Relaxed structures: R-3m CaCN2(01-12) on P41212 SiO2(001)

4 cells of CaCN2(01-12) on 3 of SiO2(001), with [2-1-10] along [110]; the film is strained by −2.3% and −4.5% in the plane and +4.5% along its normal. The learned potential PET-MAD placed the film on the substrate, for up to three pairs of terminations. DFT then relaxed up to 6 Å on each side of the interface, with the rest of the substrate held and the rest of the film rigid, and the same atoms of each slab alone.

The interface (28 C, 28 Ca, 56 N, 66 O and 33 Si atoms), relaxed in r2SCAN+rVV10:
211
Lattice="4.9536 4.9536 0 -9.9073 4.9536 0 0 0 51.84" pbc="T T F"
O -0.788 1.311 6.535
O -5.742 6.264 6.535
O -0.788 6.264 6.535
Si 0.475 0.944 7.279
Si -4.478 5.897 7.279
Si 0.475 5.897 7.279
O -8.805 4.433 7.446
O -3.851 4.433 7.446
O 1.103 4.433 7.446
O -3.611 1.916 8.215
O 1.343 1.916 8.215
O -3.611 6.87 8.215
Si -3.424 3.457 8.665
Si 1.529 3.457 8.665
Si -3.424 8.41 8.665
O -6.844 3.669 9.102
O -1.89 3.669 9.102
O 3.064 3.669 9.102
O -4.367 3.775 9.944
O 0.586 3.775 9.944
O -4.367 8.728 9.944
Si -5.907 3.99 10.377
Si -0.953 3.99 10.377
Si -5.907 8.944 10.377
O -6.117 5.529 10.816
O -1.163 5.53 10.816
O 3.791 5.529 10.816
O -1.302 3.046 11.635
O -6.256 7.999 11.635
O -1.302 7.999 11.635
Si -1.513 1.512 12.085
Si -6.466 6.466 12.085
Si -1.513 6.466 12.085
O -7.999 6.256 12.535
O -3.046 6.256 12.535
O 1.908 6.256 12.535
O -0.569 1.174 13.349
O -5.523 6.128 13.349
O -0.569 6.128 13.349
Si 0.964 0.964 13.799
Si -3.989 5.918 13.799
Si 0.964 5.918 13.799
O -8.733 4.385 14.249
O -3.779 4.385 14.249
O 1.174 4.385 14.249
O -3.651 1.908 15.063
O 1.302 1.908 15.063
O -3.651 6.862 15.063
Si -3.441 3.441 15.513
Si 1.512 3.441 15.513
Si -3.441 8.395 15.513
O -6.862 3.651 15.963
O -1.908 3.651 15.963
O 3.046 3.651 15.963
O -4.385 3.779 16.777
O 0.569 3.779 16.777
O -4.385 8.733 16.777
Si -5.918 3.989 17.227
Si -0.964 3.989 17.227
Si 3.989 3.989 17.227
O -6.128 5.523 17.677
O -1.174 5.523 17.677
O 3.779 5.523 17.677
O -1.302 3.046 18.491
O -6.256 7.999 18.491
O -1.302 7.999 18.491
Si -1.513 1.512 18.94
Si -6.466 6.466 18.94
Si -1.513 6.466 18.94
O -3.05 6.149 19.316
O -7.998 6.286 19.399
O 1.907 6.341 19.447
O -0.589 1.12 20.185
O -5.485 6.098 20.199
O -0.592 6.189 20.229
Si 0.94 0.941 20.628
Si -3.935 5.878 20.635
Si 0.939 5.985 20.694
O 1.119 4.419 21.042
O -3.768 9.312 21.023
O -3.704 4.396 21.25
O -3.414 6.869 21.796
O 1.167 1.883 21.909
O -3.75 1.938 22.016
Si 1.518 3.428 22.246
Si -3.367 8.394 22.282
O 3.118 3.482 22.434
Si -3.431 3.441 22.535
O -6.849 3.879 22.781
O -1.924 3.424 23.113
O -4.405 8.525 23.511
O 0.672 3.815 23.568
O -5.867 6.236 23.552
Si -5.903 7.882 23.69
O -4.43 3.95 23.763
Si -5.908 4.657 23.825
Si -0.824 4.036 24.174
O -1.221 5.471 24.66
O 3.377 3.475 25.017
N -6.464 4.319 25.451
N -0.72 2.946 25.634
C -7.364 4.954 26.069
N -4.125 6.615 26.244
Ca -1.81 6.722 26.344
Ca 4.179 5.205 26.368
Ca 1.813 3.062 26.522
C -1.342 3.555 26.547
N 1.899 5.362 26.507
Ca -4.268 4.351 26.667
N -8.203 5.512 26.714
C 1.129 6.219 26.852
C -4.912 7.29 26.89
N 0.335 7.096 27.211
N -1.942 4.201 27.355
N -5.719 7.983 27.499
N -0.919 0.896 28.886
N 1.429 3.244 28.97
N -4.675 4.62 29.015
N -2.21 7.061 28.952
C -1.677 1.618 29.53
C 0.724 4.037 29.587
C -5.446 5.35 29.63
Ca -8.543 5.898 29.596
Ca 0.126 7.206 29.596
C -2.968 7.789 29.584
Ca -2.335 4.735 29.657
Ca -6.129 8.474 29.664
N -2.438 2.334 30.182
N 0.027 4.836 30.208
N -6.225 6.069 30.244
N -3.72 8.529 30.222
N 1.064 1.341 31.987
N -5.128 2.58 31.987
N 3.541 3.818 31.987
N -2.651 5.056 31.987
C 0.284 2.029 32.63
Ca -2.809 2.65 32.627
C -5.908 3.267 32.63
C 2.761 4.506 32.63
Ca -0.333 5.127 32.627
C -3.431 5.744 32.63
Ca -6.525 6.365 32.627
Ca -4.048 8.842 32.627
N -0.495 2.718 33.272
N -6.687 3.957 33.272
N 1.982 5.195 33.272
N -4.21 6.434 33.272
N -3.026 2.955 35.037
N -0.549 5.431 35.037
N -6.741 6.67 35.037
N -4.264 9.147 35.037
C 2.386 2.404 35.68
Ca -0.708 3.025 35.677
C -3.806 3.642 35.68
Ca -6.9 4.264 35.677
C 4.863 4.881 35.68
Ca 1.769 5.502 35.677
C -1.329 6.119 35.68
Ca -4.423 6.74 35.677
N -0.87 0.617 36.322
N 1.607 3.094 36.322
N -4.585 4.332 36.322
N -2.109 6.809 36.322
N -0.924 3.33 38.086
N -7.116 4.568 38.086
N 1.553 5.807 38.086
N -4.64 7.045 38.086
Ca -1.083 0.923 38.726
Ca 1.394 3.4 38.726
C -1.704 4.018 38.729
Ca -4.798 4.639 38.726
C -7.896 5.256 38.729
C 0.773 6.494 38.729
Ca -2.321 7.115 38.726
C -5.42 7.733 38.729
N -2.484 4.707 39.372
N -8.676 5.945 39.372
N -0.007 7.184 39.372
N -6.199 8.422 39.372
N -1.425 1.229 41.129
N 1.052 3.706 41.129
N -5.141 4.944 41.129
N -2.664 7.421 41.129
C -2.186 1.983 41.721
C 0.291 4.46 41.721
C -5.901 5.699 41.721
C -3.424 8.175 41.721
Ca 0.906 1.367 41.773
Ca 3.383 3.844 41.773
Ca -2.81 5.082 41.773
Ca -0.333 7.559 41.773
N -2.944 2.735 42.316
N -0.467 5.212 42.316
N -6.659 6.45 42.316
N -4.182 8.927 42.316
N 0.654 1.62 44.238
N -5.538 2.859 44.238
N 3.13 4.097 44.238
N -3.062 5.335 44.238
Ca -3.186 2.977 44.685
Ca -0.709 5.453 44.685
Ca -6.901 6.692 44.685
Ca -4.425 9.168 44.685
C -0.143 2.408 44.766
C -6.335 3.647 44.766
C 2.334 4.885 44.766
C -3.858 6.123 44.766
N -0.923 3.186 45.276
N -7.115 4.424 45.276
N 1.554 5.663 45.276
N -4.638 6.901 45.276

The strained slab of R-3m CaCN2(01-12) alone (28 C, 28 Ca and 56 N atoms), relaxed in r2SCAN+rVV10:
112
Lattice="4.9536 4.9536 0 -9.9073 4.9536 0 0 0 33.6" pbc="T T F"
N -0.496 2.856 7.239
N -6.689 4.094 7.239
N 1.98 5.332 7.239
N -4.212 6.571 7.239
C -1.278 3.635 7.749
C -7.47 4.874 7.749
C 1.199 6.112 7.749
C -4.993 7.351 7.749
Ca -0.71 0.592 7.803
Ca 1.767 3.069 7.803
Ca -4.426 4.307 7.803
Ca -1.949 6.784 7.803
N -2.074 4.431 8.265
N -8.266 5.67 8.265
N 0.403 6.908 8.265
N -5.789 8.147 8.265
N -0.945 0.826 10.17
N 1.532 3.303 10.17
N -4.66 4.542 10.17
N -2.183 7.018 10.17
Ca -2.316 4.672 10.717
Ca -8.508 5.91 10.717
Ca 0.161 7.149 10.717
Ca -6.031 8.387 10.717
C -1.703 1.582 10.765
C 0.773 4.059 10.765
C -5.419 5.297 10.765
C -2.942 7.774 10.765
N -2.464 2.339 11.357
N 0.013 4.816 11.357
N -6.179 6.055 11.357
N -3.702 8.531 11.357
N 1.069 1.334 13.109
N -5.124 2.572 13.109
N 3.545 3.811 13.109
N -2.647 5.049 13.109
Ca -2.805 2.643 13.749
Ca -0.329 5.119 13.749
Ca -6.521 6.358 13.749
Ca -4.044 8.835 13.749
C 0.289 2.021 13.752
C -5.904 3.26 13.752
C 2.765 4.498 13.752
C -3.427 5.737 13.752
N -0.491 2.711 14.394
N -6.683 3.949 14.394
N 1.986 5.188 14.394
N -4.206 6.426 14.394
N -3.022 2.947 16.158
N -0.545 5.424 16.158
N -6.737 6.662 16.158
N -4.26 9.139 16.158
C 2.39 2.397 16.801
Ca -0.704 3.018 16.798
C -3.802 3.635 16.801
Ca -6.896 4.256 16.798
C 4.867 4.873 16.801
Ca 1.773 5.495 16.798
C -1.325 6.112 16.801
Ca -4.419 6.733 16.798
N -0.866 0.609 17.444
N 1.611 3.086 17.444
N -4.581 4.324 17.444
N -2.105 6.801 17.444
N -0.92 3.322 19.208
N -7.112 4.561 19.208
N 1.557 5.799 19.208
N -4.635 7.038 19.208
Ca -1.079 0.916 19.848
Ca 1.398 3.393 19.848
Ca -4.794 4.631 19.848
Ca -2.317 7.108 19.848
C -1.7 4.01 19.851
C -7.892 5.248 19.851
C 0.777 6.487 19.851
C -5.415 7.725 19.851
N -2.48 4.699 20.493
N -8.672 5.938 20.493
N -0.003 7.176 20.493
N -6.195 8.415 20.493
N -1.421 1.222 22.251
N 1.056 3.699 22.251
N -5.136 4.937 22.251
N -2.659 7.414 22.251
C -2.182 1.976 22.842
C 0.295 4.453 22.842
C -5.897 5.691 22.842
C -3.42 8.168 22.842
Ca 0.91 1.36 22.895
Ca 3.387 3.836 22.895
Ca -2.805 5.075 22.895
Ca -0.328 7.552 22.895
N -2.94 2.727 23.438
N -0.463 5.204 23.438
N -6.655 6.442 23.438
N -4.178 8.919 23.438
N 0.658 1.613 25.36
N -5.534 2.851 25.36
N 3.135 4.09 25.36
N -3.058 5.328 25.36
Ca -3.182 2.969 25.807
Ca -0.705 5.446 25.807
Ca -6.897 6.684 25.807
Ca -4.42 9.161 25.807
C -0.138 2.401 25.888
C -6.33 3.639 25.888
C 2.339 4.878 25.888
C -3.854 6.116 25.888
N -0.918 3.179 26.397
N -7.11 4.417 26.397
N 1.559 5.655 26.397
N -4.634 6.894 26.397

The interface (28 C, 28 Ca, 56 N, 66 O and 33 Si atoms), relaxed in r2SCAN+rVV10:
211
Lattice="4.9536 4.9536 0 -9.9073 4.9536 0 0 0 53.76" pbc="T T F"
O -1.911 1.301 7.287
O -6.865 6.255 7.287
O -1.911 6.255 7.287
Si -8.001 5.896 8.212
Si -3.047 5.896 8.212
Si 1.907 5.896 8.212
O -8.646 4.457 8.512
O -3.693 4.457 8.512
O 1.261 4.457 8.512
O -3.732 1.936 9.284
O 1.221 1.936 9.284
O -3.732 6.889 9.284
Si -3.45 3.454 9.759
Si 1.504 3.454 9.759
Si -3.45 8.407 9.759
O -6.868 3.633 10.231
O -1.915 3.633 10.231
O 3.039 3.633 10.231
O -4.394 3.786 11.019
O 0.56 3.786 11.019
O -4.394 8.74 11.019
Si -5.921 3.989 11.487
Si -0.968 3.989 11.487
Si 3.986 3.989 11.487
O -6.139 5.525 11.93
O -1.185 5.525 11.93
O 3.769 5.525 11.93
O -1.302 3.046 12.751
O -6.256 7.999 12.751
O -1.302 7.999 12.751
Si -1.513 1.512 13.201
Si -6.466 6.466 13.201
Si -1.513 6.466 13.201
O -7.999 6.256 13.651
O -3.046 6.256 13.651
O 1.908 6.256 13.651
O -0.569 1.174 14.465
O -5.523 6.128 14.465
O -0.569 6.128 14.465
Si 0.964 0.964 14.915
Si -3.989 5.918 14.915
Si 0.964 5.918 14.915
O -8.733 4.385 15.365
O -3.779 4.385 15.365
O 1.174 4.385 15.365
O -3.651 1.908 16.179
O 1.302 1.908 16.179
O -3.651 6.862 16.179
Si -3.441 3.441 16.629
Si 1.512 3.441 16.629
Si -3.441 8.395 16.629
O -6.862 3.651 17.079
O -1.908 3.651 17.079
O 3.046 3.651 17.079
O -4.385 3.779 17.893
O 0.569 3.779 17.893
O -4.385 8.733 17.893
Si -5.918 3.989 18.343
Si -0.964 3.989 18.343
Si 3.989 3.989 18.343
O -6.128 5.523 18.792
O -1.174 5.523 18.792
O 3.779 5.523 18.792
O -1.302 3.046 19.606
O -6.256 7.999 19.606
O -1.302 7.999 19.606
Si -1.513 1.512 20.056
Si -6.466 6.466 20.056
Si -1.513 6.466 20.056
O 1.869 6.297 20.335
O -7.985 6.156 20.549
O -3.022 6.234 20.587
O -0.582 1.095 21.316
O -0.547 6.168 21.323
O -5.529 6.254 21.341
Si 1.012 5.92 21.635
Si -8.952 5.884 21.824
Si -4.03 5.955 21.824
O 1.258 4.37 21.983
O -4.05 4.387 22.225
O -8.69 4.421 22.476
O -3.425 1.89 22.854
O 1.238 1.977 23.01
O -3.667 6.86 23.119
Si -3.404 3.426 23.341
Si 1.522 3.522 23.33
O -1.908 3.967 23.565
Si -3.498 8.361 23.713
O 3.046 3.747 23.815
O -6.963 3.544 24.362
O 0.558 4.038 24.505
O -4.308 3.408 24.708
Si -0.967 4.501 24.777
O -0.885 6.149 24.797
O -4.526 8.632 24.961
Si -0.802 7.723 25.094
Si -6.118 8.197 25.166
O -6.327 6.72 25.621
O -1.505 3.988 26.153
N 3.312 4.247 26.559
N -5.749 2.918 26.832
C 2.419 4.968 27.048
N 0.681 1.795 27.416
Ca -3.102 3.191 27.492
C -6.388 3.719 27.549
N 1.615 5.657 27.624
Ca -6.939 6.876 27.726
Ca -4.444 9.44 27.689
Ca -0.856 5.44 27.773
N -3.192 5.482 27.765
C -0.113 2.473 28.038
C -3.948 6.36 28.088
N -6.99 4.449 28.282
N -4.72 7.263 28.432
N -0.928 3.163 28.647
N -3.649 3.33 30.088
N -4.75 9.716 30.139
N -1.01 5.942 30.175
N -7.261 7.169 30.207
C -4.334 4.136 30.708
C -0.568 0.514 30.779
C 1.871 2.951 30.805
Ca -1.304 3.602 30.831
Ca -7.372 4.833 30.779
Ca 1.287 6.019 30.786
C -1.775 6.691 30.772
Ca -4.92 7.345 30.781
N -5.017 4.949 31.337
N -1.355 1.208 31.419
N 1.101 3.701 31.402
N -2.545 7.436 31.374
N -1.511 3.936 33.154
N -7.703 5.175 33.154
N 0.966 6.413 33.154
N -5.226 7.652 33.154
Ca -1.669 1.53 33.794
Ca 0.807 4.007 33.794
C -2.291 4.624 33.797
Ca -5.385 5.245 33.794
C -8.483 5.862 33.797
C 0.186 7.101 33.797
Ca -2.908 7.722 33.794
C -6.006 8.339 33.797
N 0.645 1.598 34.439
N -5.547 2.837 34.439
N 3.122 4.075 34.439
N -3.07 5.314 34.439
N -1.886 1.835 36.204
N 0.591 4.311 36.204
N -5.601 5.55 36.204
N -3.124 8.027 36.204
Ca 0.432 1.905 36.844
C -2.666 2.522 36.847
Ca -5.76 3.143 36.844
Ca 2.909 4.382 36.844
C -0.189 4.999 36.847
Ca -3.283 5.62 36.844
C -6.381 6.238 36.847
C -3.904 8.714 36.847
N -3.446 3.212 37.489
N -0.969 5.689 37.489
N -7.161 6.927 37.489
N -4.684 9.404 37.489
N 0.216 2.21 39.253
N -5.976 3.448 39.253
N 2.693 4.687 39.253
N -3.499 5.925 39.253
C -0.564 2.898 39.896
Ca -3.658 3.519 39.893
C -6.756 4.136 39.896
C 1.913 5.374 39.896
Ca -1.181 5.995 39.893
C -4.279 6.613 39.896
Ca -7.373 7.234 39.893
Ca -4.896 9.711 39.893
N -1.344 3.587 40.539
N -7.536 4.825 40.539
N 1.133 6.064 40.539
N -5.059 7.302 40.539
N 2.192 2.586 42.296
N -4 3.824 42.296
N 4.668 5.063 42.296
N -1.524 6.301 42.296
C -1.046 0.863 42.888
C 1.431 3.34 42.888
Ca -1.669 3.962 42.94
C -4.761 4.579 42.888
Ca -7.862 5.201 42.94
Ca 0.807 6.439 42.94
C -2.284 7.055 42.888
Ca -5.385 7.678 42.94
N -1.804 1.615 43.483
N 0.673 4.091 43.483
N -5.519 5.33 43.483
N -3.042 7.807 43.483
N -1.922 4.215 45.405
N -8.114 5.454 45.405
N 0.555 6.692 45.405
N -5.637 7.931 45.405
C 0.998 1.288 45.933
Ca -2.046 1.856 45.852
C 3.474 3.765 45.933
Ca 0.431 4.333 45.852
C -2.718 5.004 45.933
Ca -5.761 5.572 45.852
C -0.241 7.48 45.933
Ca -3.284 8.049 45.852
N 0.217 2.066 46.443
N -5.975 3.304 46.443
N 2.694 4.543 46.443
N -3.498 5.781 46.443
